Relaxed structures from a DFT study of these cases:
- an inhibitor layer of 1,2,4-triazole (bound by triazole → C2H3N3*) on bare Ru(0001)
- a full inhibitor layer of 1,2,4-triazole (bound by triazole → C2H3N3*) on bare Ru(0001)

They can include metastable forms and reference structures, such as a clean host or a free molecule. Learned potentials proposed many of the starting structures, and made any amorphous part.

A slab (C16H24N24Ru100), relaxed in r2SCAN+rVV10 with the first 50 atoms held:
164
Lattice="13.485 0 0 -6.7425 11.6784 0 0 0 25" pbc="T T F"
Ru 0 1.557 6
Ru 2.697 1.557 6
Ru 5.394 1.557 6
Ru 8.091 1.557 6
Ru 10.788 1.557 6
Ru -1.349 3.893 6
Ru 1.348 3.893 6
Ru 4.045 3.893 6
Ru 6.742 3.893 6
Ru 9.439 3.893 6
Ru -2.697 6.229 6
Ru 0 6.229 6
Ru 2.697 6.229 6
Ru 5.394 6.229 6
Ru 8.091 6.229 6
Ru -4.046 8.564 6
Ru -1.349 8.564 6
Ru 1.348 8.564 6
Ru 4.045 8.564 6
Ru 6.742 8.564 6
Ru -5.394 10.9 6
Ru -2.697 10.9 6
Ru 0 10.9 6
Ru 2.697 10.9 6
Ru 5.394 10.9 6
Ru 1.348 0.779 8.126
Ru 4.045 0.779 8.126
Ru 6.742 0.779 8.126
Ru 9.439 0.779 8.126
Ru 12.136 0.779 8.126
Ru 0 3.114 8.126
Ru 2.697 3.114 8.126
Ru 5.394 3.114 8.126
Ru 8.091 3.114 8.126
Ru 10.788 3.114 8.126
Ru -1.349 5.45 8.126
Ru 1.348 5.45 8.126
Ru 4.045 5.45 8.126
Ru 6.742 5.45 8.126
Ru 9.439 5.45 8.126
Ru -2.697 7.786 8.126
Ru 0 7.786 8.126
Ru 2.697 7.786 8.126
Ru 5.394 7.786 8.126
Ru 8.091 7.786 8.126
Ru -4.046 10.121 8.126
Ru -1.349 10.121 8.126
Ru 1.348 10.121 8.126
Ru 4.045 10.121 8.126
Ru 6.742 10.121 8.126
Ru -0.007 1.56 10.225
Ru 2.679 1.569 10.223
Ru 5.396 1.567 10.212
Ru 8.105 1.577 10.233
Ru 10.809 1.564 10.24
Ru 4.026 3.903 10.245
Ru 6.766 3.892 10.244
Ru -2.697 6.231 10.238
Ru 0.018 6.211 10.245
Ru 2.706 6.234 10.204
Ru 5.386 6.238 10.24
Ru 8.08 6.241 10.237
Ru -4.04 8.56 10.244
Ru -1.36 8.556 10.215
Ru -5.389 10.874 10.241
Ru -2.714 10.882 10.219
Ru 0.002 10.889 10.209
Ru -1.348 3.874 10.278
Ru 1.337 3.893 10.279
Ru 9.448 3.877 10.254
Ru 1.377 8.58 10.274
Ru 4.033 8.569 10.286
Ru 6.746 8.575 10.257
Ru 2.666 10.896 10.274
Ru 5.396 10.893 10.278
Ru 4.074 0.788 12.23
Ru 5.383 3.143 12.227
Ru 1.36 0.751 12.266
Ru 6.735 0.832 12.257
Ru 9.433 0.833 12.304
Ru 12.198 0.851 12.315
Ru 6.702 5.438 12.255
Ru -1.292 5.463 12.291
Ru 3.992 5.464 12.267
Ru 9.429 5.48 12.268
Ru 5.42 7.741 12.347
Ru -2.624 7.823 12.314
Ru -0.02 7.808 12.276
Ru 8.119 7.766 12.329
Ru -1.357 10.147 12.251
Ru 4.051 10.216 12.325
Ru 2.764 3.044 12.356
Ru 8.038 3.139 12.372
Ru 10.703 3.175 12.399
Ru 1.303 5.424 12.421
Ru -4.046 10.15 12.362
Ru 6.701 10.096 12.384
Ru -0.009 3.135 12.532
Ru 2.683 7.874 12.486
Ru 1.353 10.154 12.491
N 2.718 6.235 13.688
N -0.326 11.051 13.706
N -0.021 4.707 13.79
N -0.61 1.824 14.134
N 2.145 8.98 14.099
N 4.718 0.959 14.208
N 1.316 0.596 14.305
N 3.382 2.84 14.34
N 7.539 3.168 14.31
N 10.648 3.533 14.339
N 6.397 5.228 14.281
N 9.47 5.555 14.324
N -2.325 8.144 14.348
N -0.033 8.123 14.335
N -4.058 10.38 14.346
N 4.32 10.853 14.34
C 6.019 0.489 14.364
N 9.411 0.758 14.354
N 5.409 7.295 14.395
N 8.325 7.549 14.362
N 6.462 9.934 14.351
H -1.317 2.331 14.685
H -3.131 8.556 14.824
C 1.054 8.781 14.796
C 0.318 1.208 14.89
H 8.9 1.475 14.869
C 4.26 2.028 14.876
C 6.906 4.101 14.908
H 7.902 8.297 14.913
C 10.276 0.033 14.996
H 3.106 3.624 14.959
C 10.123 4.515 14.959
C 5.838 6.217 14.987
C 2.838 6.267 15.032
C 8.905 6.565 14.994
H 5.023 7.98 15.036
C -1.21 8.319 14.971
C 5.438 10.347 14.979
C -4.668 11.299 14.966
C -0.07 4.888 15.122
H 6.638 0.919 15.153
H -0.034 5.941 15.436
H 2.891 7.257 15.492
N 2.885 5.211 15.792
H 0.973 9.24 15.792
H 4.644 2.229 15.882
H 0.197 1.197 15.973
N -0.163 3.932 15.995
H 6.749 4.069 15.998
H -1.193 8.713 15.99
H 10.417 0.157 16.074
H 10.18 4.579 16.056
H 5.726 6.112 16.069
H 8.946 6.553 16.088
H 5.407 10.353 16.08
H -4.683 11.364 16.062
C 3.136 5.41 17.133
C -0.243 4.318 17.305
H -0.245 5.409 17.501
N 3.841 6.38 17.591
H 2.703 4.627 17.764
N -0.311 3.447 18.242
H 3.891 6.319 18.606
H -0.362 3.921 19.141
